Relaxed structures: amorphous Si46Y34Al20 oxynitride with 27% N

A learned potential made each cell by melting and quenching, and set its density. DFT then relaxed only the atoms.

A cell of the glass (Al6N13O36Si15Y11), relaxed in r2SCAN:
81
Lattice="10.1396 0 0 0 10.1396 0 0 0 10.1396" pbc="T T T"
O 5.817 5.284 0.352
Si 2.611 7.846 0.548
N 2.468 6.128 0.577
O 5.369 0.656 0.725
Si 3.853 1.311 1.013
O 1.221 8.582 0.99
O 7.774 9.349 1.009
O 4.302 2.901 1.214
Y 8.133 5.504 1.218
N 4.152 8.203 1.223
Y 7.163 1.453 1.756
Al 1.38 5.42 1.926
O 0.714 3.809 1.97
Y 4.379 6.064 2.025
O 9.445 1.545 2.333
O 9.972 6.329 2.283
N 3.346 0.582 2.523
O 6.951 7.108 2.458
Si 7.539 8.654 2.498
N 8.07 3.741 2.574
Y 0.7 9.977 2.579
Si 9.656 3.113 2.799
Al 4.454 9.17 2.799
O 6.257 9.551 3.052
O 5.697 4.864 3.324
N 8.99 8.679 3.344
O 2.472 5.75 3.355
Si 6.848 3.818 3.741
Si 9.879 7.287 3.66
O 6.321 2.248 3.826
O 1.278 7.964 3.861
N 4.119 7.786 4.105
Al 3.14 1.34 4.166
O 1.319 1.018 4.374
Si 2.601 7.021 4.436
N 9.992 3.379 4.502
Y 6.198 6.712 4.746
N 9.599 6.306 5.038
O 2.731 2.854 5.078
O 4.386 0.563 5.163
Si 1.129 2.468 5.187
N 7.417 4.414 5.276
Al 5.885 1.489 5.376
Si 9.16 4.667 5.383
O 7.223 0.549 6.049
N 2.334 6.971 6.131
O 5.123 5.485 6.174
O 6.285 8.248 6.22
Y 3.916 8.809 6.442
O 5.47 2.813 6.453
Al 0.502 7.121 6.475
Si 6.138 4.298 6.56
O 0.866 2.146 6.728
O 9.565 4.487 6.917
O 9.879 8.592 6.972
Si 6.712 9.537 7.086
Y 9.462 0.676 7.169
O 2.539 0.148 7.336
Y 2.982 2.431 7.694
O 5.317 9.879 7.867
O 8.303 2.229 8.032
N 6.828 4.654 8.09
O 0.439 6.416 8.224
O 1.605 4.15 8.326
Y 3.003 5.864 8.331
O 7.77 9.416 8.302
Si 0.108 4.77 8.365
O 5.063 6.957 8.602
O 4.174 3.964 8.707
Si 7.895 3.476 8.904
Si 2.115 10.036 8.9
O 0.476 0.009 9.012
Si 6.297 6.002 9.015
Y 9.473 8.257 9.146
O 2.645 8.41 9.069
N 9.145 4.42 9.589
O 7.499 6.966 9.585
N 2.906 1.101 9.76
Y 5.823 8.923 9.843
Al 5.21 3.618 10.049
O 6.864 2.902 10.11

A cell of the glass (Al6N13O34Si14Y11), relaxed in r2SCAN:
78
Lattice="10.0116 0 0 0 10.0116 0 0 0 10.0116" pbc="T T T"
O 6.533 0.299 0.145
N 8.441 5.53 0.17
Y 3.718 6.389 0.202
Si 9.15 2.212 0.506
Si 0.013 5.04 0.612
Y 4.396 9.891 0.752
N 0.179 3.388 1.096
Y 0.577 9.141 1.109
O 8.461 8.563 1.194
O 4.621 2.024 1.334
Al 5.27 3.715 1.333
O 2.29 7.675 1.341
Y 2.482 2.645 1.384
Al 7.507 9.962 1.541
O 4.904 7.734 1.618
N 3.636 4.589 1.661
O 8.737 1.234 1.843
O 0.487 6.056 1.826
O 2.311 0.418 2.203
N 6.506 3.846 2.708
O 7.062 6.634 2.661
Si 1.526 7.037 2.696
Si 5.938 7.793 2.829
O 6.35 9.427 2.794
Si 7.34 5.168 3.322
O 1.724 3.362 3.437
N 0.861 8.474 3.433
Y 9.59 2.735 3.473
Al 3.065 4.659 3.452
Si 1.923 9.835 3.733
O 8.852 4.86 3.785
O 2.372 6.218 3.753
Al 5.657 3.484 4.31
O 5.433 7.667 4.385
O 0.977 0.96 4.457
O 3.259 9.606 4.666
N 3.993 3.882 4.852
O 6.515 5.224 4.888
Y 5.603 0.167 4.994
O 7.987 0.414 5.026
Y 2.22 2.664 5.529
N 6.253 2.33 5.561
O 8.985 2.849 5.596
Si 6.332 6.822 5.552
N 7.913 7.3 5.597
Y 9.441 8.801 5.618
Si 7.814 1.772 5.979
Y 8.979 5.247 6.108
O 1.158 4.47 6.477
O 3.477 1.26 6.764
O 0.239 6.991 6.915
O 5.52 9.253 6.908
Y 5.251 4.269 7.043
N 5.369 6.623 6.953
Y 3.162 9.01 7.116
O 1.009 9.889 7.406
O 7.868 1.165 7.483
O 7.442 4.574 7.727
Si 5.792 7.968 7.941
O 0.828 2.547 8.018
Si 1.565 4.054 7.992
N 3.215 3.647 8.11
Si 3.691 1.998 8.222
Si 0.906 6.848 8.375
O 2.439 7.322 8.375
Si 1.135 1.032 8.524
O 5.284 2.104 8.453
O 7.176 7.824 8.724
Al 6.863 1.469 8.865
O 4.593 8.356 9.023
N 0.982 5.237 9.12
N 2.716 0.999 9.284
Si 7.422 4.427 9.371
O 0.021 7.755 9.413
N 7.806 2.791 9.745
O 0.018 0.931 9.769
O 5.821 4.637 9.832
Al 8.336 7.362 9.9

A cell of the glass (Al7N13O36Si15Y10), relaxed in r2SCAN:
81
Lattice="10.105 0 0 0 10.105 0 0 0 10.105" pbc="T T T"
O 7.225 9.695 0.479
Y 1.687 0.794 0.703
Y 2.076 6.741 0.69
Y 5.786 7.64 0.661
Si 6.387 0.929 1.005
O 3.855 7.524 1.103
Al 3.434 3.847 1.18
Y 9.201 8.786 1.245
O 9.644 0.835 1.275
Y 8.272 5.288 1.324
O 5.048 3.411 1.448
O 9.441 3.474 1.467
O 2.207 2.633 1.56
O 7.531 7.322 2.062
O 1.413 9.124 2.104
N 7.309 1.859 2.168
Si 9.033 2.054 2.152
O 5.528 0.291 2.3
O 0.052 6.428 2.367
O 2.966 4.981 2.548
Al 6.092 3.311 2.775
Y 0.939 4.048 2.933
O 7.153 4.628 3.125
Si 6.732 0.471 3.573
Si 1.889 9.015 3.649
N 7.92 9.374 3.64
N 9.756 2.203 3.73
Si 7.437 7.75 3.679
O 3.175 8.114 3.824
Si -0.001 6.678 4.054
O 4.956 3.381 4.206
Al 3.512 4.483 4.166
O 5.959 7.243 4.214
O 2.054 0.413 4.306
O 0.619 8.221 4.388
O 2.317 3.143 4.521
O 0.892 5.491 4.614
O 7.168 1.695 4.673
N 8.524 6.869 4.653
O 5.515 10.067 4.711
Al 4.304 7.4 4.894
Y 3.977 1.597 5.14
Al 1.085 1.773 5.058
Si 8.634 2.341 5.054
Y 6.932 5.215 5.262
O 3.971 5.69 5.369
O 8.384 3.804 5.603
Y 9.25 9.082 6.011
N 9.584 1.411 6.152
Si 5.644 9.626 6.311
N 4.43 8.441 6.402
O 2.257 1.808 6.556
O 7.084 9.035 6.79
N 5.237 1.008 7.139
N 1.183 9.48 7.165
O 9.941 7.311 7.541
N 5.536 4.04 7.721
O 7.652 5.837 7.659
Si 1.821 0.802 7.779
Y 3.372 4.999 7.803
Si 9.222 1.49 7.865
Si 4.208 7.903 7.984
Al 6.272 2.413 8.127
O 8.031 2.511 8.199
O 5.072 6.48 8.236
Si 1.194 8.171 8.19
O 8.705 0.012 8.284
N 2.644 7.243 8.309
Si 6.27 5.336 8.472
Si 8.844 6.599 8.548
O 0.594 1.641 8.621
Al 7.218 9.274 8.695
Si 4.645 0.513 8.758
N 5.217 8.982 8.923
N 2.999 0.662 8.973
O 7.986 7.773 9.316
N 5.715 1.487 9.67
O 9.593 5.764 9.67
O 0.768 8.44 9.778
O 2.927 4.775 9.869
O 6.566 5.515 10.05

A cell of the glass (Al6N13O34Si14Y11), relaxed in r2SCAN:
78
Lattice="10.0116 0 0 0 10.0116 0 0 0 10.0116" pbc="T T T"
N 9.723 4.568 0.068
Si 8.208 4.982 0.729
O 8.271 9.374 0.754
N 9.792 1.858 1.038
O 8.186 6.578 1.095
N 4.858 9.826 1.068
Y 1.958 0.97 1.317
O 5.225 4.36 1.311
Y 1.457 5.529 1.389
Si 8.935 0.561 1.597
Y 5.888 1.933 1.641
O 4.153 6.684 1.844
O 7.771 4.159 2.084
Al 4.4 8.436 2.196
Si 4.486 5.158 2.517
O 7.734 1.141 2.568
N 2.98 4.443 2.706
N 10.009 9.795 2.677
Y 8.227 8.044 2.76
O 2.694 9.073 2.817
N 0.58 7.149 3.026
O 0.232 4.525 3.139
O 1.747 1.959 3.404
O 4.302 2.036 3.391
Si 1.089 8.725 3.374
Si 2.973 3.023 3.545
O 5.686 8.308 3.453
Y 9.417 2.478 3.6
Al 7.292 4.784 3.697
N 5.488 5.322 3.935
Si 0.154 5.858 4.073
N 8.448 6.094 4.423
Y 3.565 0.079 4.735
O 7.471 3.313 4.662
Al 5.282 7.059 4.688
O 3.722 7.745 5.148
N 1.175 9.001 5.103
O 2.953 3.412 5.165
O 8.498 8.528 5.321
N 1.246 5.771 5.433
O 9.224 1.073 5.704
O 0.141 3.387 5.682
Y 5.498 3.499 5.782
Al 2.111 7.44 5.799
Si 1.624 4.132 5.888
Si 8.029 6.991 5.85
Si 9.694 9.509 5.936
O 6.43 6.994 6.014
O 5.082 1.363 6.066
Al 8.844 2.592 6.69
O 3.071 0.086 6.825
O 7.262 3.24 7.271
O 8.776 6.658 7.257
Si 4.387 0.86 7.444
N 1.979 3.933 7.473
O 2.009 7.391 7.51
O 9.804 9.381 7.548
Y 1.46 1.171 7.974
Y 0.714 5.699 8.102
N 4.876 4.109 8.173
O 9.62 2.427 8.314
O 5.338 9.904 8.284
O 3.639 1.945 8.36
Si 6.414 3.517 8.69
Si 3.1 3.648 8.729
Al 2.098 8.158 9.07
Y 8.55 8.014 9.166
O 3.817 7.96 9.426
O 7.116 4.846 9.47
O 6.305 7.85 9.495
O 1.766 9.789 9.548
O 2.845 5.163 9.564
Si 5.122 8.99 9.624
O 6.517 2.272 9.674
Y 4.958 5.941 9.651
N 1.908 2.737 9.832
Si 0.189 2.954 9.835
O 0.767 7.205 9.784

A cell of the glass (Al6N13O36Si15Y11), relaxed in r2SCAN:
81
Lattice="10.1396 0 0 0 10.1396 0 0 0 10.1396" pbc="T T T"
Y 8.98 1.332 0.284
Si 3.737 2.397 0.284
O 6.141 5.785 0.272
O 9.866 9.333 0.267
Al 6.133 9.482 0.322
O 7.331 8.225 0.473
N 5.015 3.478 0.569
O 2.321 3.183 0.736
O 6.978 0.819 0.79
O 8.085 3.452 0.752
Si 4.709 5.147 0.766
O 1.733 7.66 0.893
O 0.285 4.578 1.073
Si 8.797 4.893 1.097
O 3.96 1.108 1.279
O 4.859 8.786 1.368
Si 0.642 8.726 1.465
Si 1.266 3.534 1.906
O 0.386 2.16 2.144
O 1.518 9.987 2.099
Y 6.473 7.112 2.205
Y 6.061 2.316 2.31
N 4.511 5.733 2.39
O 8.236 5.527 2.462
Al 3.983 9.849 2.523
O 10.038 8.007 2.717
Si 1.019 0.969 3.235
O 1.603 4.381 3.205
Y 2.335 6.706 3.194
O 3.329 8.571 3.594
O 7.968 2.63 3.723
O 7.27 8.765 3.652
N 5.041 0.629 3.769
N 4.618 3.286 3.902
N 9.721 0.401 4.005
Si 4.72 4.976 3.979
Al 9.031 8.755 4.017
N 2.296 1.587 4.088
Si 3.971 1.818 4.48
Si 8.658 1.536 4.748
Y 8.375 4.668 4.655
Al 6.292 9.808 4.739
O 3.407 5.563 4.806
N 6.151 5.589 4.782
O 1.525 7.494 5.327
Y 2.061 3.883 5.418
O 9.086 7.595 5.364
O 0.211 5.273 5.515
N 7.51 0.71 5.657
O 9.457 2.604 5.807
Y 3.169 8.757 5.837
Si 0.224 6.835 6.024
O 5.397 9.007 6.053
N 3.86 1.862 6.231
Si 6.294 5.524 6.49
O 7.735 4.793 6.784
O 1.361 2.087 7.169
Si 7.528 0.744 7.36
Si 9.895 2.288 7.408
O 6.612 6.947 7.422
Si 2.799 1.346 7.525
Al 4.933 2.685 7.519
N 5.234 4.554 7.481
O 2.326 4.864 7.466
Si 5.617 8.306 7.545
N 4.025 7.434 7.579
O 0.173 6.933 7.683
O 2.529 9.888 7.723
O 7.219 9.316 7.82
O 6.53 1.979 7.909
Al 3.822 5.64 7.974
N 9.03 1.038 8.121
O 9.728 3.547 8.424
N 3.655 2.071 8.778
Y 8.594 7.94 8.92
Y 7.111 4.269 8.964
Y 0.875 5.182 8.977
O 5.214 9.184 8.959
Y 3.271 8.391 9.451
O 3.545 5.765 9.816
O 8.79 5.798 9.854

A cell of the glass (Al7N13O34Si14Y10), relaxed in r2SCAN:
78
Lattice="9.9762 0 0 0 9.9762 0 0 0 9.9762" pbc="T T T"
Si 5.024 3.596 0.012
O 7.595 5.967 0.244
Al 0.559 4.026 0.264
O 1.815 2.692 0.365
Si 9.792 9.344 0.504
Y 4.6 9.76 0.503
Si 2.106 1.111 0.842
O 1.566 5.724 0.77
N 8.224 9.048 1.104
Y 7.648 4.052 1.34
Al 7.699 7.264 1.374
N 0.747 0.365 1.508
O 5.266 3.963 1.602
Y 3.691 5.749 1.673
O 3.371 1.042 1.872
O 7.435 1.807 1.909
O 9.81 4.072 1.936
O 6.027 7.094 1.987
Si 7.573 0.188 2.274
O 8.841 6.639 2.508
N 5.928 9.705 2.579
Y 0.115 1.962 2.94
Al 0.379 5.614 2.908
O 2.079 4.824 3.119
Y 5.424 2.248 3.209
O 3.928 7.751 3.177
Si 5.571 8.127 3.17
O 1.066 7.221 3.466
N 8.692 0.242 3.603
O 7.146 3.991 3.616
Al 2.499 7.784 4.223
O 4.331 4.005 4.424
O 9.408 5.251 4.474
O 6.251 7.553 4.54
Y 9.169 7.853 4.466
Al 2.582 3.975 4.554
O 4.198 0.919 4.688
N 1.745 2.205 4.76
Si 8.206 4.223 4.833
O 1.938 9.363 4.793
O 6.709 1.459 5.011
Si 8.293 1.013 5.088
Si 2.652 0.801 5.17
N 9.066 2.692 5.172
Y 5.33 5.713 5.434
O 2.995 6.608 5.499
Al 5.353 0.967 6.033
Si 0.652 2.915 6.029
N 1.596 4.414 6.134
O 7.365 4.905 6.093
N 8.766 9.73 6.173
O 0.531 7.234 6.316
Si 1.742 6.113 6.514
O 2.783 0.597 6.788
O 5.015 2.353 7.048
O 5.943 9.625 6.982
Y 0.954 9.341 7.359
Si 7.538 9.589 7.404
N 0.564 2.079 7.491
O 5.157 6.207 7.597
N 7.675 1.231 8.131
N 2.304 6.558 8.113
O 7.79 8.134 8.084
Y 3.009 2.308 8.236
Y 7.531 5.995 8.155
Al 6.196 2.213 8.373
Si 9.241 1.762 8.566
Si 3.942 6.209 8.714
O 0.001 5.326 8.938
O 9.782 0.248 9.07
O 6.5 3.827 9.172
O 2.619 0.344 9.449
N 3.843 4.646 9.436
Si 1.089 6.478 9.368
N 4.898 1.922 9.682
O 9.17 2.909 9.728
O 0.524 7.993 9.701
O 4.101 7.312 9.932
